Relaxed structures from a DFT study of an O vacancy near the interface of amorphous Al2O3 on amorphous InGa3Zn2O8

They can include metastable forms and reference structures, such as a clean host or a free molecule. Learned potentials proposed many of the starting structures, and made any amorphous part.

A reaction's end (Al52Ga30H2In10O157Zn20), relaxed in r2SCAN:
271
Lattice="11 0 0 0 11 0 0 0 25.3497" pbc="T T T"
Ga 8.382 3.859 0.185
O 7.878 9.364 0.216
O 0.316 9.878 0.262
In 2.544 3.899 0.423
Zn 7.587 0.332 0.686
Zn 3.626 0.659 0.702
O 5.627 7.18 0.73
Ga 9.61 9.064 0.888
Ga 5.569 5.223 0.978
Ga 3.47 7.33 1.032
O 8.959 5.424 1.087
O 5.819 3.184 1.219
O 3.71 5.453 1.17
In 10.979 6.17 1.191
O 1.533 7.694 1.185
O 9.061 2.745 1.508
Zn 0.004 2.854 1.639
O 0.439 0.971 1.702
O 3.024 2.293 1.687
O 3.353 10.069 1.746
Zn 1.503 9.655 1.87
O 9.031 10.516 2.101
O 6.321 0.364 2.167
O 0.8 4.478 2.296
O 9.883 7.762 2.284
Ga 6.054 2.096 2.647
Zn 8.302 6.337 2.702
O 6.031 5.497 2.82
O 3.956 7.783 2.829
Ga 10.368 0.337 3.063
O 7.3 7.944 3.12
Zn 8.826 3.503 3.213
Ga 5.651 7.272 3.393
In 7.33 9.977 3.403
Ga 2.843 2.011 3.47
Ga 3.888 9.831 3.487
O 0.436 9.81 3.565
O 4.668 2.547 3.906
Zn 4.777 4.587 3.923
O 1.013 6.777 3.909
Ga 10.72 8.077 3.909
O 7.315 2.438 3.956
Ga 1.267 4.876 4.035
O 2.9 0.341 4.128
O 10.012 1.777 4.15
O 8.862 5.133 4.152
O 5.491 9.749 4.375
Zn 2.856 7.159 4.474
O 1.719 2.945 4.557
O 3.102 5.2 4.676
O 8.603 10.615 4.952
O 3.075 8.945 5.111
Zn 1.658 10.304 5.123
Ga 8.326 1.442 5.208
O 5.22 7.203 5.234
Ga 5.492 2.463 5.624
O 5.955 4.292 5.626
O 9.979 8.012 5.56
Zn 10.86 2.813 5.664
O 0.488 4.729 5.762
In 7.998 4.71 5.998
Ga 4.844 8.92 6.046
O 6.681 1.212 6.224
O 8.979 2.784 6.356
In 2.403 3.97 6.5
Zn 5.028 5.858 6.527
Zn 10.693 6.36 6.483
O 0.54 10.374 6.637
In 8.881 9.405 6.664
O 4.018 2.567 6.754
O 4.608 10.545 7.039
O 6.834 9.044 7.113
O 9.028 5.863 7.323
O 0.965 2.549 7.42
O 1.222 7.136 7.388
Ga 6.417 10.857 7.603
Zn 1.448 0.677 7.669
O 3.47 5.304 7.7
Ga 0.752 8.835 7.699
O 4.221 8.076 7.805
O 8.423 0.108 8.099
O 6.214 5.738 8.121
Ga 4.321 1.907 8.432
In 7.779 2.55 8.38
O 10.014 8.884 8.414
Ga 3.836 9.837 8.633
Zn 2.669 6.979 8.735
O 5.971 1.246 8.846
O 3.009 0.735 8.855
In 6.064 7.792 8.909
O 2.013 9.427 8.876
Ga 4.795 4.991 9.019
Zn 8.962 5.153 9.058
Ga 0.294 2.764 9.165
O 0.099 0.872 9.565
O 4.28 3.335 9.641
O 9.608 3.327 9.577
O 5.464 9.761 9.635
Ga 9.395 10.994 9.736
O 1.508 3.991 9.856
Ga 9.458 7.997 9.929
O 4.526 6.472 10.091
O 7.718 7.486 10.061
O 9.965 6.277 10.32
Zn 1.737 10.976 10.278
Zn 6.243 0.299 10.633
O 8.139 1.04 10.644
O 1.839 7.005 10.622
H 6.087 3.227 10.874
Ga 2.91 3.341 10.901
O 9.797 9.546 10.973
H 6.561 3.677 11.238
In 0.601 5.414 11.222
O 2.878 9.829 11.296
O 2.32 1.701 11.468
In 9.127 2.61 11.693
Zn 7.863 6.355 11.727
Ga 4.383 6.383 11.911
Ga 2.102 8.315 11.899
O 5.227 1.067 12.114
O 10.951 3.553 12.116
O 3.492 4.655 12.086
O 8.207 4.513 12.175
O 6.063 6.892 12.442
Zn 3.589 0.174 12.485
O 10.242 1.046 12.829
Ga 1.011 1.52 12.81
Ga 9.824 9.175 12.843
O 3.415 7.52 13.011
O 8.492 7.877 12.967
O 0.576 8.372 13.036
O 0.619 5.677 13.325
Ga 6.153 1.885 13.439
O 1.922 0.045 13.515
O 8 2.136 13.635
Ga 6.736 8.254 13.557
O 5.974 3.701 13.726
Zn 4.082 4.103 13.802
O 6.559 10.052 13.789
Al 0.147 4.079 13.885
Al 7.821 4.117 13.857
O 1.374 2.787 14.038
Al 0.687 7.099 14.304
O 9.69 10.042 14.464
Ga 9.421 0.954 14.598
O 9.52 4.031 14.621
O 7.495 5.63 14.819
Al 3.725 7.535 14.854
O 4.189 5.727 15.007
O 5.764 7.632 15.106
O 3.388 9.333 15.117
O 5.513 1.377 15.152
Al 2.016 10.487 15.152
O 2.08 6.844 15.303
Al 6.474 10.856 15.328
O 10.334 7.299 15.378
O 3.305 3.444 15.539
Al 5.867 5.808 15.631
Al 1.505 2.521 15.82
Al 8.772 6.514 15.759
O 8.063 0.392 15.928
O 10.556 1.919 15.887
O 0.84 4.311 15.851
Al 2.532 5.159 15.859
Al 9.959 9.018 15.965
O 2.325 0.964 16.057
O 8.273 8.241 16.103
O 0.695 9.673 16.051
Al 4.813 2.716 16.194
Al 9.832 3.574 16.394
O 5.83 4.153 16.507
O 5.762 9.82 16.539
Al 6.61 8.231 16.755
Al 4.097 9.383 16.759
O 8.136 2.89 16.97
O 9.032 5.199 16.954
O 4.09 7.662 17.015
O 6.726 6.392 17.192
Al 7.357 4.444 17.378
Al 8.031 1.228 17.492
O 2.645 5.317 17.605
O 4.377 1.963 17.686
O 2.948 10.214 17.675
O 1.623 2.591 17.77
Al 1.196 9.641 17.78
Al 2.755 1.043 17.925
O 10.263 9.14 18.116
O 10.402 3.49 18.196
Al 2.928 6.988 18.153
O 1.473 7.976 18.243
O 6.609 0.631 18.344
Al 1.28 4.354 18.353
O 9.442 0.844 18.491
Al 0.006 1.826 18.538
O 6.928 8.556 18.481
O 0.976 0.237 18.584
O 0.21 5.748 18.596
Al 7.332 6.855 18.946
Al 9.549 5.077 18.951
Al 10.833 7.455 18.965
O 7.592 4.796 19.099
O 9.079 6.885 19.093
Al 5.213 1.57 19.227
Al 6.464 10.078 19.401
Al 9.547 10.276 19.352
O 4.806 9.365 19.648
O 3.467 0.955 19.69
O 3.546 6.811 19.776
O 6.051 2.918 20.136
O 1.994 4.254 20.063
O 6.045 6.452 20.103
O 8.055 10.107 20.234
O 0.567 1.918 20.251
Al 1.089 0.17 20.479
Al 6.235 4.708 20.529
O 5.793 0.469 20.631
Al 4.997 7.846 20.639
O 2.194 9.749 20.59
O 9.879 4.705 20.669
O 0.272 7.505 20.686
Al 3.871 10.481 20.682
Al 3.04 5.506 20.824
O 10.539 10.345 20.777
Al 1.425 3.037 21.24
O 4.464 4.609 21.393
Al 6.663 1.817 21.483
Al 0.141 5.826 21.536
Al 1.826 8.155 21.529
O 6.347 8.604 21.601
O 8.347 2.342 21.945
O 1.897 6.261 21.927
O 3.688 8.205 21.89
Al 7.71 9.581 21.895
O 7.279 4.878 22.032
Al 8.961 4.205 22.127
O 1.116 0.415 22.28
O 2.793 2.45 22.257
O 0.535 4 22.375
O 4.02 10.926 22.487
Al 10.731 10.177 22.59
Al 4.231 3.4 22.668
O 9.201 9.053 22.714
O 5.718 2.462 22.845
O 9.87 6.017 22.77
O 7.208 0.108 22.851
Al 2.595 0.824 23.048
O 0.928 8.834 23.033
Al 8.557 1.381 23.448
Al 6.661 5.761 23.448
O 5.09 6.389 23.429
Al 9.331 7.465 23.535
Al 4.303 7.911 23.489
Al 5.479 10.806 23.532
O 10.047 0.474 23.873
O 9.354 3.714 23.903
Al 0.118 3.956 24.046
O 7.664 7.108 24.04
O 5.475 9.143 24.147
O 4.123 3.491 24.429
O 2.203 0.528 24.702
O 2.988 8.013 24.655
O 7.593 1.926 24.845
Al 5.773 2.601 24.772
O 6.703 4.565 24.82
Al 1.164 8.377 24.771
O 5.191 0.868 24.908
O 0.624 2.586 25.04
O 0.994 5.158 24.974
O 10.364 7.693 24.964
Al 6.662 8.19 25.068
Al 0.489 0.735 25.203

A reaction's end (Al52Ga30H2In10O157Zn20), relaxed in r2SCAN:
271
Lattice="11 0 0 0 11 0 0 0 25.3497" pbc="T T T"
Ga 8.352 3.867 0.202
O 7.843 9.352 0.219
O 0.281 9.867 0.265
In 2.507 3.873 0.433
Zn 7.526 0.307 0.701
Zn 3.598 0.643 0.687
O 5.583 7.169 0.706
Ga 9.57 9.062 0.905
Ga 5.536 5.223 0.969
Ga 3.449 7.314 1.015
O 8.928 5.422 1.149
O 5.775 3.176 1.205
O 3.676 5.436 1.169
In 10.962 6.163 1.249
O 1.509 7.687 1.197
O 8.977 2.776 1.575
O 0.371 0.951 1.715
O 2.983 2.261 1.69
Zn 10.92 2.828 1.659
O 3.294 10.059 1.733
Zn 1.442 9.645 1.884
O 8.96 10.517 2.118
O 6.251 0.329 2.195
O 0.754 4.424 2.312
O 9.83 7.772 2.314
Ga 6.008 2.079 2.618
Zn 8.259 6.376 2.732
O 5.997 5.501 2.811
O 3.928 7.777 2.814
Ga 10.299 0.329 3.088
Zn 8.694 3.657 3.217
O 7.233 7.952 3.156
Ga 5.6 7.253 3.45
Ga 2.808 1.978 3.472
Ga 3.835 9.809 3.462
In 7.259 9.972 3.461
O 0.363 9.791 3.579
O 4.63 2.527 3.877
O 7.269 2.453 3.92
Zn 4.73 4.573 3.887
O 0.902 6.702 3.855
Ga 10.659 8.046 3.959
O 2.861 0.303 4.136
Ga 1.215 4.797 4.055
O 10.012 1.787 4.194
O 8.744 5.212 4.259
Zn 2.754 7.09 4.331
O 5.397 9.676 4.422
O 1.701 2.887 4.594
O 3.046 5.164 4.598
O 8.609 10.637 4.933
Ga 8.324 1.486 5.133
O 2.906 8.865 5.055
Zn 1.569 10.318 5.114
O 5.121 7.139 5.269
Ga 5.499 2.478 5.566
O 5.919 4.288 5.58
O 10.007 7.989 5.653
Zn 10.779 2.816 5.758
O 0.47 4.689 5.79
Ga 4.546 8.788 6.02
O 6.663 1.16 6.106
In 7.875 4.867 6.147
O 8.853 2.819 6.376
In 2.396 3.86 6.505
Zn 4.859 5.745 6.563
Zn 10.736 6.316 6.601
O 4.064 2.463 6.737
In 9.115 9.582 6.707
O 0.528 10.332 6.678
O 4.487 10.421 7
O 7.087 9.175 7.268
Ga 6.261 10.806 7.325
O 0.932 2.448 7.445
O 9.165 5.666 7.489
O 1.267 7.096 7.523
Zn 1.574 0.604 7.743
O 3.457 5.128 7.682
O 6.364 5.893 7.816
O 4.202 8.047 7.841
Ga 0.836 8.799 7.778
O 8.918 0.288 8.064
H 6.839 3.492 8.077
In 8.047 2.184 8.336
Ga 4.51 1.997 8.449
O 10.109 8.928 8.524
O 6.112 1.085 8.711
Zn 2.868 6.689 8.692
Ga 3.864 9.811 8.726
In 6.172 7.83 8.819
O 2.01 9.681 8.843
O 3.187 0.846 8.928
Ga 0.315 2.797 9.192
Ga 5.776 4.871 9.289
Zn 8.872 5.257 9.309
O 9.549 3.3 9.48
O 4.637 3.371 9.688
O 5.449 9.659 9.72
O 0.22 0.978 9.791
O 1.624 3.973 9.799
Ga 9.609 10.968 9.785
O 4.827 6.342 9.989
O 7.827 7.354 9.996
Ga 9.536 7.985 9.989
H 7.185 4.711 10.09
Zn 1.917 0.17 10.364
O 10.153 6.315 10.394
O 8.206 1.032 10.541
Zn 6.301 0.224 10.561
O 2.146 7 10.634
Ga 3.127 3.397 10.782
O 9.825 9.543 11.037
In 0.832 5.445 11.181
O 2.965 9.873 11.293
O 2.497 1.83 11.549
In 9.144 2.582 11.665
Zn 7.849 6.322 11.767
Ga 4.413 6.441 11.781
Ga 2.197 8.365 11.913
O 5.336 1.046 12.043
O 0.001 3.546 11.96
O 3.51 4.726 12.031
O 8.296 4.485 12.193
O 6.085 6.927 12.417
Zn 3.688 0.209 12.509
Ga 1.094 1.604 12.803
O 10.31 1.115 12.85
Ga 9.867 9.142 12.883
O 3.497 7.542 12.994
O 8.519 7.865 12.968
O 0.645 8.363 13.019
O 0.627 5.669 13.29
Ga 6.192 1.882 13.399
O 1.985 0.108 13.496
Ga 6.756 8.268 13.543
O 8.036 2.13 13.628
O 6.002 3.702 13.628
Al 0.059 4.074 13.684
Zn 4.122 4.166 13.751
O 6.594 10.065 13.77
Al 7.845 4.096 13.852
O 1.296 2.886 14.076
Al 0.721 7.081 14.288
O 9.735 10.05 14.47
Ga 9.468 0.965 14.607
O 9.567 4.032 14.614
O 7.524 5.624 14.791
Al 3.765 7.533 14.838
O 4.233 5.732 15.002
O 5.532 1.384 15.107
O 5.797 7.64 15.091
O 3.405 9.34 15.088
Al 2.04 10.508 15.133
O 2.117 6.813 15.27
Al 6.504 10.87 15.31
O 10.362 7.303 15.35
O 3.326 3.454 15.489
Al 5.904 5.814 15.617
Al 8.798 6.516 15.742
Al 1.486 2.534 15.847
O 8.091 0.398 15.916
O 10.58 1.916 15.909
Al 2.584 5.149 15.88
O 2.341 0.985 16.035
Al 9.992 9.018 15.985
O 0.731 9.678 16.036
O 0.894 4.301 16.126
O 8.3 8.239 16.09
Al 4.824 2.718 16.16
Al 9.889 3.589 16.405
O 5.869 4.142 16.458
O 5.785 9.831 16.512
Al 6.632 8.238 16.739
Al 4.119 9.4 16.73
O 9.051 5.2 16.933
O 8.165 2.889 16.95
O 4.111 7.683 16.996
O 6.744 6.393 17.172
Al 7.383 4.435 17.36
Al 8.055 1.231 17.485
O 2.73 5.334 17.622
O 4.402 1.971 17.66
O 2.971 10.229 17.652
O 1.639 2.547 17.807
Al 1.225 9.646 17.768
Al 2.776 1.052 17.923
O 10.267 9.132 18.077
O 10.395 3.475 18.221
Al 1.27 4.366 18.229
Al 2.964 7.007 18.154
O 1.495 7.98 18.23
O 6.626 0.631 18.33
O 9.452 0.829 18.492
O 6.936 8.558 18.464
O 0.979 0.214 18.597
Al 0.019 1.818 18.558
O 0.209 5.756 18.559
Al 7.34 6.853 18.934
Al 10.847 7.449 18.947
Al 9.562 5.074 18.953
O 7.598 4.798 19.08
O 9.086 6.887 19.087
Al 5.232 1.573 19.21
Al 9.549 10.255 19.341
Al 6.472 10.081 19.389
O 3.501 0.953 19.669
O 4.82 9.365 19.656
O 3.551 6.83 19.787
O 1.952 4.267 20.028
O 6.061 2.924 20.124
O 6.049 6.455 20.089
O 8.057 10.085 20.23
O 0.553 1.892 20.273
Al 1.072 0.148 20.488
Al 6.232 4.712 20.518
O 5.815 0.476 20.625
Al 4.997 7.843 20.649
O 2.201 9.749 20.589
O 9.876 4.71 20.672
O 0.285 7.5 20.667
Al 3.874 10.485 20.676
Al 3.021 5.494 20.79
O 10.532 10.308 20.773
Al 1.399 3.058 21.216
O 4.448 4.599 21.369
Al 6.657 1.834 21.48
Al 0.14 5.829 21.531
Al 1.828 8.148 21.528
O 6.344 8.585 21.622
O 1.898 6.249 21.921
O 3.681 8.213 21.896
Al 7.703 9.57 21.894
O 8.338 2.34 21.971
O 7.272 4.877 22.026
Al 8.961 4.216 22.138
O 2.764 2.45 22.237
O 1.097 0.379 22.288
O 0.51 3.993 22.387
O 4.01 10.942 22.481
Al 10.717 10.155 22.593
Al 4.203 3.399 22.655
O 9.186 9.043 22.724
O 5.699 2.465 22.841
O 9.866 6.027 22.763
O 7.195 0.089 22.863
Al 2.571 0.827 23.04
O 0.905 8.804 23.037
Al 6.644 5.752 23.443
O 5.071 6.374 23.415
Al 8.527 1.348 23.459
Al 9.315 7.457 23.548
Al 4.279 7.893 23.492
Al 5.462 10.793 23.527
O 10.026 0.461 23.877
O 9.328 3.756 23.931
O 7.647 7.094 24.047
Al 0.095 3.962 24.062
O 5.442 9.134 24.15
O 4.086 3.474 24.42
O 2.171 0.539 24.698
O 2.955 7.989 24.65
Al 5.746 2.595 24.763
O 6.679 4.562 24.823
Al 1.13 8.355 24.779
O 5.179 0.854 24.91
O 7.576 1.913 24.86
O 0.964 5.157 25.006
O 10.331 7.677 24.991
O 0.573 2.581 25.061
Al 6.633 8.179 25.061
Al 0.455 0.727 25.206

A reaction's end (Al52Ga30H2In10O157Zn20), relaxed in r2SCAN:
271
Lattice="11 0 0 0 11 0 0 0 25.3497" pbc="T T T"
Ga 8.385 3.861 0.17
O 7.873 9.367 0.217
O 0.312 9.879 0.258
In 2.55 3.905 0.411
Zn 7.582 0.337 0.684
Zn 3.623 0.665 0.697
O 5.63 7.184 0.729
Ga 9.607 9.07 0.886
Ga 5.573 5.229 0.973
Ga 3.471 7.333 1.026
O 8.958 5.426 1.078
O 5.814 3.196 1.209
O 3.713 5.457 1.167
In 10.98 6.174 1.196
O 1.534 7.697 1.185
O 9.081 2.744 1.482
Zn 0.025 2.855 1.626
O 0.443 0.969 1.697
O 3.018 2.3 1.681
O 3.345 10.074 1.74
Zn 1.494 9.659 1.869
O 9.025 10.525 2.096
O 6.319 0.382 2.174
O 0.792 4.483 2.303
O 9.881 7.771 2.286
Ga 6.059 2.119 2.641
Zn 8.295 6.355 2.676
O 6.034 5.511 2.818
O 3.954 7.787 2.825
Ga 10.363 0.346 3.057
O 7.3 7.956 3.122
Zn 8.856 3.527 3.173
Ga 5.65 7.286 3.393
In 7.323 9.988 3.403
Ga 2.834 2.023 3.463
Ga 3.881 9.842 3.478
O 0.426 9.815 3.565
O 7.335 2.485 3.923
O 4.662 2.571 3.893
Zn 4.769 4.618 3.924
O 0.998 6.777 3.907
Ga 10.71 8.08 3.921
Ga 1.25 4.876 4.046
O 2.899 0.353 4.124
O 10.024 1.794 4.144
O 8.897 5.154 4.116
Zn 2.843 7.159 4.449
O 5.479 9.743 4.37
O 1.715 2.954 4.557
O 3.092 5.208 4.68
O 8.602 10.643 4.938
O 3.051 8.946 5.093
Zn 1.645 10.321 5.114
Ga 8.325 1.475 5.173
O 5.221 7.211 5.235
Ga 5.452 2.478 5.611
O 5.959 4.315 5.61
O 9.997 8.032 5.589
Zn 10.873 2.806 5.683
O 0.489 4.735 5.782
In 8.027 4.715 5.943
Ga 4.791 8.916 6.035
O 6.668 1.239 6.167
O 8.972 2.796 6.349
In 2.412 3.982 6.508
Zn 10.686 6.359 6.528
Zn 5.064 5.902 6.569
O 0.55 10.388 6.644
In 8.925 9.466 6.668
O 3.98 2.52 6.755
O 4.596 10.547 7.008
O 6.888 9.112 7.15
O 9.007 5.843 7.322
O 1.001 2.542 7.423
O 1.208 7.143 7.435
Ga 6.398 10.903 7.517
H 5.562 3.625 7.644
Zn 1.51 0.67 7.677
O 3.498 5.302 7.713
Ga 0.759 8.853 7.714
O 4.233 8.095 7.793
H 6.199 3.596 8.048
O 8.527 0.187 8.071
O 6.202 5.855 8.197
Ga 4.364 1.964 8.486
In 8.025 2.375 8.472
O 10.024 8.951 8.464
Ga 3.856 9.866 8.629
O 6.013 1.238 8.808
Zn 2.671 7.011 8.774
O 3.06 0.766 8.883
In 6.083 7.868 8.937
O 2.041 9.457 8.858
Zn 8.867 5.048 9.043
Ga 4.781 5.059 9.082
Ga 0.406 2.743 9.197
O 0.173 0.843 9.57
O 9.735 3.298 9.615
O 4.384 3.368 9.742
O 5.431 9.775 9.672
Ga 9.492 10.921 9.728
O 1.591 4.001 9.874
Ga 9.471 7.969 9.942
O 4.442 6.543 10.121
O 7.708 7.598 10.133
O 9.903 6.221 10.281
Zn 1.785 10.974 10.304
Zn 6.284 0.3 10.607
O 8.204 0.999 10.602
O 1.748 7.043 10.623
Ga 2.966 3.354 10.952
O 9.858 9.507 11.003
In 0.567 5.404 11.202
O 2.893 9.81 11.313
O 2.356 1.712 11.491
In 9.149 2.595 11.693
Zn 7.862 6.331 11.706
Ga 4.387 6.399 11.946
Ga 2.089 8.313 11.921
O 5.261 1.062 12.088
O 10.964 3.556 12.122
O 8.16 4.468 12.132
O 3.503 4.683 12.126
O 6.074 6.882 12.447
Zn 3.626 0.16 12.484
O 10.265 1.045 12.836
Ga 1.036 1.515 12.821
Ga 9.835 9.149 12.866
O 3.409 7.527 13.032
O 8.511 7.842 12.994
O 0.591 8.382 13.082
O 0.612 5.684 13.319
Ga 6.167 1.869 13.431
O 1.954 0.045 13.518
O 8.013 2.117 13.632
Ga 6.754 8.241 13.56
O 5.976 3.683 13.698
Zn 4.095 4.095 13.824
Al 7.816 4.107 13.832
O 6.568 10.04 13.789
Al 0.156 4.082 13.883
O 1.383 2.79 14.045
Al 0.694 7.089 14.321
O 9.69 10.036 14.474
Ga 9.428 0.948 14.598
O 9.521 4.03 14.607
O 7.494 5.616 14.809
Al 3.728 7.533 14.872
O 4.194 5.723 15.018
O 5.517 1.366 15.145
O 5.769 7.626 15.107
O 3.394 9.33 15.129
Al 2.022 10.481 15.154
O 2.086 6.834 15.319
Al 6.48 10.847 15.326
O 10.342 7.292 15.395
O 3.309 3.437 15.549
Al 5.873 5.802 15.631
Al 8.776 6.506 15.744
Al 1.505 2.517 15.824
O 8.066 0.387 15.93
O 10.559 1.918 15.888
O 0.842 4.31 15.857
Al 2.539 5.151 15.867
Al 9.963 9.011 15.976
O 2.324 0.959 16.062
O 8.274 8.229 16.1
O 0.7 9.671 16.054
Al 4.819 2.703 16.193
Al 9.833 3.572 16.386
O 5.837 4.141 16.497
O 5.768 9.816 16.541
Al 6.612 8.223 16.753
Al 4.103 9.383 16.769
O 9.032 5.195 16.947
O 8.14 2.885 16.968
O 4.093 7.661 17.019
O 6.724 6.383 17.192
Al 7.36 4.438 17.373
Al 8.033 1.224 17.491
O 2.65 5.311 17.612
O 4.381 1.954 17.685
O 2.952 10.213 17.685
O 1.625 2.588 17.773
Al 1.2 9.639 17.781
Al 2.756 1.041 17.927
O 10.26 9.136 18.113
O 10.403 3.488 18.194
Al 2.928 6.985 18.153
O 1.474 7.974 18.245
O 6.612 0.628 18.345
Al 1.279 4.351 18.351
O 9.443 0.841 18.492
Al 0.005 1.824 18.537
O 6.93 8.55 18.479
O 0.976 0.234 18.585
O 0.211 5.746 18.595
Al 9.55 5.072 18.947
Al 7.333 6.849 18.942
Al 10.833 7.451 18.962
O 7.593 4.79 19.095
O 9.08 6.879 19.091
Al 5.214 1.565 19.227
Al 6.466 10.073 19.395
Al 9.547 10.272 19.351
O 4.809 9.363 19.647
O 3.467 0.954 19.693
O 3.548 6.812 19.776
O 6.05 2.915 20.134
O 1.994 4.253 20.062
O 6.047 6.449 20.1
O 8.055 10.101 20.233
O 0.565 1.916 20.252
Al 1.088 0.169 20.477
Al 6.236 4.705 20.523
O 5.794 0.465 20.631
Al 4.998 7.843 20.636
O 2.193 9.748 20.59
O 9.88 4.702 20.667
O 0.271 7.504 20.684
Al 3.872 10.478 20.68
Al 3.04 5.505 20.822
O 10.539 10.341 20.775
Al 1.425 3.036 21.236
O 4.465 4.608 21.39
Al 6.663 1.814 21.478
Al 0.142 5.825 21.534
Al 1.825 8.154 21.526
O 6.347 8.598 21.605
O 8.346 2.339 21.94
O 1.899 6.262 21.925
O 3.688 8.207 21.887
Al 7.709 9.577 21.894
O 7.279 4.878 22.027
Al 8.959 4.202 22.12
O 1.113 0.412 22.279
O 2.792 2.447 22.253
O 0.542 4.004 22.372
O 4.021 10.926 22.486
Al 10.73 10.175 22.587
Al 4.231 3.396 22.659
O 9.2 9.053 22.714
O 5.718 2.457 22.841
O 9.873 6.016 22.77
O 7.209 0.106 22.851
Al 2.594 0.821 23.044
O 0.926 8.831 23.031
Al 8.556 1.379 23.445
Al 6.661 5.765 23.44
O 5.09 6.393 23.43
Al 9.333 7.464 23.534
Al 4.302 7.915 23.485
Al 5.479 10.809 23.53
O 10.046 0.474 23.871
O 9.357 3.71 23.893
Al 0.12 3.959 24.04
O 7.665 7.11 24.036
O 5.472 9.147 24.146
O 4.125 3.494 24.42
O 2.203 0.524 24.698
O 2.987 8.014 24.652
O 7.59 1.929 24.84
Al 5.773 2.605 24.765
O 6.706 4.569 24.812
Al 1.163 8.378 24.769
O 5.192 0.871 24.909
O 0.632 2.586 25.029
O 0.991 5.159 24.977
O 10.361 7.693 24.966
Al 6.661 8.193 25.062
Al 0.489 0.735 25.195
